Relaxed surfaces of Y2PdSe (Cmcm)

Miller indices refer to the conventional cell with roughly a = 3.9 Å, b = 22.7 Å, c = 4.3 Å. A slab's termination, or an adsorbate's site, needn't be the most stable one. Unless it was free, the lattice is the bulk crystal's, which may come from another functional.

A (010) slab (2 Pd, 2 Se and 4 Y atoms), relaxed in r2SCAN:
8
Lattice="3.8776 0 0 0 4.2439 0 0 0 24.0544" pbc="T T F"
Se 0 1.061 7.512
Y 1.939 3.183 8.066
Y 0 1.061 10.573
Pd 1.939 3.183 10.968
Pd 1.939 1.061 13.087
Y 0 3.183 13.481
Y 1.939 1.061 15.988
Se 0 3.183 16.543

A (010) slab with CO added as an adsorbate (1 C, 1 O, 4 Pd, 4 Se and 8 Y atoms), relaxed in r2SCAN with the first 8 atoms held:
18
Lattice="3.8776 4.2439 0 -3.8776 4.2439 0 0 0 24.0544" pbc="T T F"
Se 0 1.061 6.262
Se 0 5.305 6.262
Y -1.939 3.183 6.816
Y 1.939 3.183 6.816
Y 0 1.061 9.323
Y 0 5.305 9.323
Pd -1.939 3.183 9.718
Pd 1.939 3.183 9.718
Pd -1.941 5.305 11.737
Pd 1.938 5.306 11.793
Y -0.001 3.184 12.232
Y -0.002 7.427 12.233
Y 1.938 5.308 14.702
Y -1.941 5.306 14.798
Se -0.001 3.186 15.231
Se -0.002 7.428 15.231
C -1.955 5.329 17.303
O -1.963 5.345 18.438

A (010) slab with CO added as an adsorbate (1 C, 1 O, 4 Pd, 4 Se and 8 Y atoms), relaxed in r2SCAN with the first 8 atoms held:
18
Lattice="3.8776 4.2439 0 -3.8776 4.2439 0 0 0 24.0544" pbc="T T F"
Se 0 1.061 6.262
Se 0 5.305 6.262
Y -1.939 3.183 6.816
Y 1.939 3.183 6.816
Y 0 1.061 9.323
Y 0 5.305 9.323
Pd -1.939 3.183 9.718
Pd 1.939 3.183 9.718
Pd -2.058 5.304 11.774
Pd 2.048 5.305 11.78
Y -0.002 3.274 12.235
Y -0.003 7.335 12.235
Y 2.144 5.304 15.02
Se -0.009 3.417 15.085
Y -2.13 5.304 15.072
Se -0.01 7.192 15.085
C -0.138 1.061 16.749
O 0.921 1.062 17.313

A (010) slab with H added as an adsorbate (1 H, 4 Pd, 4 Se and 8 Y atoms), relaxed in r2SCAN with the first 8 atoms held:
17
Lattice="3.8776 4.2439 0 -3.8776 4.2439 0 0 0 24.0544" pbc="T T F"
Se 0 1.061 6.262
Se 0 5.305 6.262
Y -1.939 3.183 6.816
Y 1.939 3.183 6.816
Y 0 1.061 9.323
Y 0 5.305 9.323
Pd -1.939 3.183 9.718
Pd 1.939 3.183 9.718
Pd -2.093 5.305 11.807
Pd 2.093 5.305 11.807
Y 0 3.307 12.225
Y 0 7.303 12.225
Y -2.192 5.305 14.906
Y 2.192 5.305 14.906
Se 0 3.481 15.09
Se 0 7.128 15.09
H 0 1.061 16.219

A (010) slab with H added as an adsorbate (1 H, 4 Pd, 4 Se and 8 Y atoms), relaxed in r2SCAN with the first 8 atoms held:
17
Lattice="3.8776 4.2439 0 -3.8776 4.2439 0 0 0 24.0544" pbc="T T F"
Se 0 1.061 6.262
Se 0 5.305 6.262
Y -1.939 3.183 6.816
Y 1.939 3.183 6.816
Y 0 1.061 9.323
Y 0 5.305 9.323
Pd -1.939 3.183 9.718
Pd 1.939 3.183 9.718
Pd -1.939 5.304 11.702
Pd 1.939 5.305 11.846
Y 0 3.183 12.228
Y 0 7.427 12.228
Y 1.939 5.305 14.784
Y -1.939 5.307 15.057
Se 0 3.184 15.169
Se 0 7.428 15.169
H -1.939 5.304 17.027

A (010) slab (4 Pd, 4 Se and 8 Y atoms), relaxed in r2SCAN with the first 8 atoms held:
16
Lattice="3.8776 4.2439 0 -3.8776 4.2439 0 0 0 24.0544" pbc="T T F"
Se 0 1.061 6.262
Se 0 5.305 6.262
Y -1.939 3.183 6.816
Y 1.939 3.183 6.816
Y 0 1.061 9.323
Y 0 5.305 9.323
Pd -1.939 3.183 9.718
Pd 1.939 3.183 9.718
Pd -1.941 5.305 11.818
Pd 1.941 5.305 11.818
Y 0 3.187 12.22
Y 0 7.423 12.22
Y -1.939 5.305 14.711
Y 1.939 5.305 14.711
Se 0 3.182 15.276
Se 0 7.427 15.276

A (010) slab (2 Pd, 2 Se and 4 Y atoms), relaxed in RPBE:
8
Lattice="3.9271 0 0 0 4.2969 0 0 0 24.1726" pbc="T T F"
Se 0 1.074 7.501
Y 1.964 3.223 8.101
Y 0 1.074 10.593
Pd 1.964 3.223 11.036
Pd 1.964 1.074 13.137
Y 0 3.223 13.58
Y 1.964 1.074 16.071
Se 0 3.223 16.671

A (010) slab with CO added as an adsorbate (1 C, 1 O, 8 Pd, 8 Se and 16 Y atoms), relaxed in RPBE with the first 16 atoms held:
34
Lattice="0 8.5938 0 -7.8543 -4.2969 0 0 0 24.1726" pbc="T T F"
Se -3.927 1.074 6.251
Se 0 1.074 6.251
Se -3.927 5.371 6.251
Se 0 5.371 6.251
Y -5.891 -1.074 6.851
Y -1.964 -1.074 6.851
Y -5.891 3.223 6.851
Y -1.964 3.223 6.851
Y -3.927 1.074 9.343
Y 0 1.074 9.343
Y -3.927 5.371 9.343
Y 0 5.371 9.343
Pd -5.891 -1.074 9.786
Pd -1.964 -1.074 9.786
Pd -5.891 3.223 9.786
Pd -1.964 3.223 9.786
Pd -5.888 5.371 11.838
Pd -5.888 1.075 11.866
Pd -1.963 1.074 11.861
Pd -1.958 5.371 11.861
Y -7.85 -1.079 12.333
Y -3.927 -1.079 12.333
Y -7.85 3.228 12.333
Y -3.927 3.228 12.333
Y -5.889 1.075 14.799
Y -1.942 1.075 14.804
Y -1.98 5.372 14.804
Y -5.888 5.371 14.924
Se -3.909 -1.042 15.382
Se -3.909 3.191 15.383
Se -0.013 3.255 15.382
Se -0.013 7.488 15.383
C -5.884 -3.213 17.451
O -5.883 -3.209 18.603

A (010) slab with CO added as an adsorbate (1 C, 1 O, 8 Pd, 8 Se and 16 Y atoms), relaxed in RPBE with the first 16 atoms held:
34
Lattice="0 8.5938 0 -7.8543 -4.2969 0 0 0 24.1726" pbc="T T F"
Se -3.927 1.074 6.251
Se 0 1.074 6.251
Se -3.927 5.371 6.251
Se 0 5.371 6.251
Y -5.891 -1.074 6.851
Y -1.964 -1.074 6.851
Y -5.891 3.223 6.851
Y -1.964 3.223 6.851
Y -3.927 1.074 9.343
Y 0 1.074 9.343
Y -3.927 5.371 9.343
Y 0 5.371 9.343
Pd -5.891 -1.074 9.786
Pd -1.964 -1.074 9.786
Pd -5.891 3.223 9.786
Pd -1.964 3.223 9.786
Pd -1.988 5.371 11.838
Pd -5.878 1.074 11.867
Pd -1.968 1.075 11.892
Pd -5.861 5.372 11.912
Y -7.845 -1.107 12.309
Y -7.845 3.257 12.309
Y -3.931 -1.059 12.353
Y -3.931 3.208 12.353
Y -5.812 1.075 14.81
Y -2.072 5.372 14.755
Y -6.032 -3.221 15.133
Y -1.758 1.076 15.149
Se -0.012 3.451 15.224
Se -0.01 7.295 15.224
Se -3.922 -1.062 15.434
Se -3.925 3.213 15.434
C -0.101 1.076 16.837
O -6.893 -3.22 17.429

A (010) slab with H added as an adsorbate (1 H, 8 Pd, 8 Se and 16 Y atoms), relaxed in RPBE with the first 16 atoms held:
33
Lattice="0 8.5938 0 -7.8543 -4.2969 0 0 0 24.1726" pbc="T T F"
Se -3.927 1.074 6.251
Se 0 1.074 6.251
Se -3.927 5.371 6.251
Se 0 5.371 6.251
Y -5.891 -1.074 6.851
Y -1.964 -1.074 6.851
Y -5.891 3.223 6.851
Y -1.964 3.223 6.851
Y -3.927 1.074 9.343
Y 0 1.074 9.343
Y -3.927 5.371 9.343
Y 0 5.371 9.343
Pd -5.891 -1.074 9.786
Pd -1.964 -1.074 9.786
Pd -5.891 3.223 9.786
Pd -1.964 3.223 9.786
Pd -5.871 1.074 11.842
Pd -1.983 5.371 11.842
Pd -1.987 1.074 11.936
Pd -5.868 5.371 11.936
Y -3.927 -1.074 12.342
Y -3.927 3.223 12.342
Y 0 3.174 12.303
Y 0 7.568 12.303
Y -5.803 1.074 14.75
Y -2.051 5.371 14.75
Y -6.107 -3.223 15.061
Y -1.747 1.074 15.061
Se 0 3.474 15.223
Se 0 7.268 15.223
Se -3.927 -1.074 15.458
Se -3.927 3.223 15.458
H 0 1.074 16.348

A (010) slab with H added as an adsorbate (1 H, 8 Pd, 8 Se and 16 Y atoms), relaxed in RPBE with the first 16 atoms held:
33
Lattice="0 8.5938 0 -7.8543 -4.2969 0 0 0 24.1726" pbc="T T F"
Se -3.927 1.074 6.251
Se 0 1.074 6.251
Se -3.927 5.371 6.251
Se 0 5.371 6.251
Y -5.891 -1.074 6.851
Y -1.964 -1.074 6.851
Y -5.891 3.223 6.851
Y -1.964 3.223 6.851
Y -3.927 1.074 9.343
Y 0 1.074 9.343
Y -3.927 5.371 9.343
Y 0 5.371 9.343
Pd -5.891 -1.074 9.786
Pd -1.964 -1.074 9.786
Pd -5.891 3.223 9.786
Pd -1.964 3.223 9.786
Pd -1.964 1.074 11.841
Pd -5.893 1.074 11.864
Pd -5.888 5.371 11.864
Pd -1.964 5.371 11.894
Y -3.925 -1.071 12.328
Y -3.925 3.22 12.33
Y -0.002 3.22 12.33
Y -0.003 7.523 12.328
Y -5.899 -3.223 14.803
Y -5.882 1.074 14.803
Y -1.964 5.369 14.836
Y -1.964 1.074 15.209
Se -3.953 -1.116 15.357
Se -7.828 -1.033 15.356
Se -7.829 3.181 15.357
Se -3.953 3.264 15.356
H -1.964 1.088 17.205

A (010) slab with O added as an adsorbate (1 O, 8 Pd, 8 Se and 16 Y atoms), relaxed in RPBE with the first 16 atoms held:
33
Lattice="0 8.5938 0 -7.8543 -4.2969 0 0 0 24.1726" pbc="T T F"
Se -3.927 1.074 6.251
Se 0 1.074 6.251
Se -3.927 5.371 6.251
Se 0 5.371 6.251
Y -5.891 -1.074 6.851
Y -1.964 -1.074 6.851
Y -5.891 3.223 6.851
Y -1.964 3.223 6.851
Y -3.927 1.074 9.343
Y 0 1.074 9.343
Y -3.927 5.371 9.343
Y 0 5.371 9.343
Pd -5.891 -1.074 9.786
Pd -1.964 -1.074 9.786
Pd -5.891 3.223 9.786
Pd -1.964 3.223 9.786
Pd -5.921 -3.223 11.811
Pd -1.933 5.371 11.812
Pd -5.933 1.074 11.931
Pd -1.92 1.074 11.931
Y -3.927 -0.995 12.297
Y -3.927 3.144 12.298
Y 0 3.223 12.344
Y 0 7.519 12.344
Y -6.014 -3.224 14.711
Y -1.843 5.37 14.712
Se -3.929 -1.416 15.119
Se -3.929 3.565 15.12
Y -5.628 1.074 15.379
Y -2.227 1.074 15.379
Se -0.001 3.223 15.512
Se -0.002 7.519 15.512
O -3.927 1.074 16.54

A (010) slab with O2H added as an adsorbate (1 H, 2 O, 8 Pd, 8 Se and 16 Y atoms), relaxed in RPBE with the first 16 atoms held:
35
Lattice="0 8.5938 0 -7.8543 -4.2969 0 0 0 24.1726" pbc="T T F"
Se -3.927 1.074 6.251
Se 0 1.074 6.251
Se -3.927 5.371 6.251
Se 0 5.371 6.251
Y -5.891 -1.074 6.851
Y -1.964 -1.074 6.851
Y -5.891 3.223 6.851
Y -1.964 3.223 6.851
Y -3.927 1.074 9.343
Y 0 1.074 9.343
Y -3.927 5.371 9.343
Y 0 5.371 9.343
Pd -5.891 -1.074 9.786
Pd -1.964 -1.074 9.786
Pd -5.891 3.223 9.786
Pd -1.964 3.223 9.786
Pd -5.892 1.074 11.861
Pd -1.938 1.08 11.865
Pd -5.885 5.37 11.888
Pd -1.981 5.366 11.858
Y -7.837 -1.049 12.336
Y -3.938 -1.041 12.324
Y -7.838 3.201 12.327
Y -3.944 3.187 12.338
Y -5.895 -3.211 14.789
Y -1.977 1.077 14.783
Y -1.956 5.366 14.771
Se -3.879 -1.15 15.301
Se -0.037 7.57 15.338
Se -0.033 3.185 15.388
Se -3.907 3.29 15.391
Y -5.868 1.06 15.515
O -5.181 0.564 17.474
O -6.198 1.618 17.807
H -5.627 2.348 18.117

A (010) slab (8 Pd, 8 Se and 16 Y atoms), relaxed in RPBE with the first 16 atoms held:
32
Lattice="0 8.5938 0 -7.8543 -4.2969 0 0 0 24.1726" pbc="T T F"
Se -3.927 1.074 6.251
Se 0 1.074 6.251
Se -3.927 5.371 6.251
Se 0 5.371 6.251
Y -5.891 -1.074 6.851
Y -1.964 -1.074 6.851
Y -5.891 3.223 6.851
Y -1.964 3.223 6.851
Y -3.927 1.074 9.343
Y 0 1.074 9.343
Y -3.927 5.371 9.343
Y 0 5.371 9.343
Pd -5.891 -1.074 9.786
Pd -1.964 -1.074 9.786
Pd -5.891 3.223 9.786
Pd -1.964 3.223 9.786
Pd -5.894 -3.222 11.881
Pd -5.894 1.075 11.872
Pd -1.969 1.075 11.88
Pd -1.965 5.372 11.881
Y -3.931 -1.075 12.325
Y -3.931 3.224 12.325
Y -0.003 3.222 12.325
Y -0.003 7.521 12.325
Y -5.894 -3.222 14.813
Y -5.894 1.075 14.807
Y -1.968 1.075 14.811
Y -1.966 5.372 14.812
Se -3.93 -1.073 15.413
Se -3.93 3.222 15.412
Se -0.003 3.224 15.412
Se -0.003 7.52 15.413

A (010) slab with H added as an adsorbate (1 H, 4 Pd, 4 Se and 8 Y atoms), relaxed in RPBE with the first 10 atoms held:
17
Lattice="3.9271 4.2969 0 -3.9271 4.2969 0 0 0 24.1726" pbc="T T F"
Se 0 1.074 6.251
Se 0 5.371 6.251
Y -1.964 3.223 6.851
Y 1.964 3.223 6.851
Y 0 1.074 9.343
Y 0 5.371 9.343
Pd -1.964 3.223 9.786
Pd 1.964 3.223 9.786
Pd -1.964 5.371 11.887
Pd 1.964 5.371 11.887
Y 0 3.248 12.348
Y 0 7.494 12.348
Y -2.216 5.371 15.047
Y 2.216 5.371 15.047
Se 0 3.523 15.237
Se 0 7.219 15.237
H 0 1.074 16.346

A (010) slab with H added as an adsorbate (1 H, 4 Pd, 4 Se and 8 Y atoms), relaxed in RPBE with the first 10 atoms held:
17
Lattice="3.9271 4.2969 0 -3.9271 4.2969 0 0 0 24.1726" pbc="T T F"
Se 0 1.074 6.251
Se 0 5.371 6.251
Y -1.964 3.223 6.851
Y 1.964 3.223 6.851
Y 0 1.074 9.343
Y 0 5.371 9.343
Pd -1.964 3.223 9.786
Pd 1.964 3.223 9.786
Pd -1.964 5.371 11.887
Pd 1.964 5.371 11.887
Y 0 3.223 12.342
Y 0 7.52 12.342
Y 1.962 5.37 14.872
Y -1.965 5.369 15.204
Se -0.002 3.221 15.318
Se -0.001 7.519 15.318
H -1.959 5.38 17.187

A (010) slab with OH added as an adsorbate (1 H, 1 O, 4 Pd, 4 Se and 8 Y atoms), relaxed in RPBE with the first 10 atoms held:
18
Lattice="3.9271 4.2969 0 -3.9271 4.2969 0 0 0 24.1726" pbc="T T F"
Se 0 1.074 6.251
Se 0 5.371 6.251
Y -1.964 3.223 6.851
Y 1.964 3.223 6.851
Y 0 1.074 9.343
Y 0 5.371 9.343
Pd -1.964 3.223 9.786
Pd 1.964 3.223 9.786
Pd -1.964 5.371 11.887
Pd 1.964 5.371 11.887
Y 0.001 3.223 12.35
Y 0 7.519 12.35
Y 1.966 5.375 14.812
Se 0.002 3.227 15.313
Se 0.003 7.523 15.313
Y -1.961 5.375 15.569
O -1.965 5.376 17.574
H -1.982 5.383 18.537

A (010) slab with OH added as an adsorbate (1 H, 1 O, 4 Pd, 4 Se and 8 Y atoms), relaxed in RPBE with the first 10 atoms held:
18
Lattice="3.9271 4.2969 0 -3.9271 4.2969 0 0 0 24.1726" pbc="T T F"
Se 0 1.074 6.251
Se 0 5.371 6.251
Y -1.964 3.223 6.851
Y 1.964 3.223 6.851
Y 0 1.074 9.343
Y 0 5.371 9.343
Pd -1.964 3.223 9.786
Pd 1.964 3.223 9.786
Pd -1.964 5.371 11.887
Pd 1.964 5.371 11.887
Y 0 3.23 12.349
Y 0 7.511 12.342
Y -2.224 5.358 15.125
Y 2.224 5.358 15.125
Se 0 3.535 15.217
Se 0 7.154 15.213
O 0 1.085 16.731
H 0 0.243 17.219

A (010) slab (4 Pd, 4 Se and 8 Y atoms), relaxed in RPBE with the first 10 atoms held:
16
Lattice="3.9271 4.2969 0 -3.9271 4.2969 0 0 0 24.1726" pbc="T T F"
Se 0 1.074 6.251
Se 0 5.371 6.251
Y -1.964 3.223 6.851
Y 1.964 3.223 6.851
Y 0 1.074 9.343
Y 0 5.371 9.343
Pd -1.964 3.223 9.786
Pd 1.964 3.223 9.786
Pd -1.964 5.371 11.887
Pd 1.964 5.371 11.887
Y 0 3.223 12.326
Y 0 7.52 12.326
Y -1.964 5.37 14.815
Y 1.963 5.37 14.814
Se -0.001 3.222 15.416
Se 0 7.519 15.416

A (010) slab with S added as an adsorbate (8 Pd, 1 S, 8 Se and 16 Y atoms), relaxed in RPBE with the first 16 atoms held:
33
Lattice="0 8.5938 0 -7.8543 -4.2969 0 0 0 24.1726" pbc="T T F"
Se -3.927 1.074 6.251
Se 0 1.074 6.251
Se -3.927 5.371 6.251
Se 0 5.371 6.251
Y -5.891 -1.074 6.851
Y -1.964 -1.074 6.851
Y -5.891 3.223 6.851
Y -1.964 3.223 6.851
Y -3.927 1.074 9.343
Y 0 1.074 9.343
Y -3.927 5.371 9.343
Y 0 5.371 9.343
Pd -5.891 -1.074 9.786
Pd -1.964 -1.074 9.786
Pd -5.891 3.223 9.786
Pd -1.964 3.223 9.786
Pd -5.864 1.074 11.825
Pd -1.99 5.371 11.825
Pd -2.012 1.074 11.9
Pd -5.842 5.371 11.9
Y 0 3.145 12.284
Y 0 7.597 12.284
Y -3.927 -1.074 12.366
Y -3.927 3.223 12.366
Y -5.817 1.074 14.744
Y -2.038 5.371 14.744
Se 0 3.472 15.107
Se 0 7.27 15.107
Y -6.084 -3.223 15.414
Y -1.771 1.074 15.414
Se -3.927 -1.074 15.461
Se -3.927 3.223 15.461
S 0 1.074 17.312
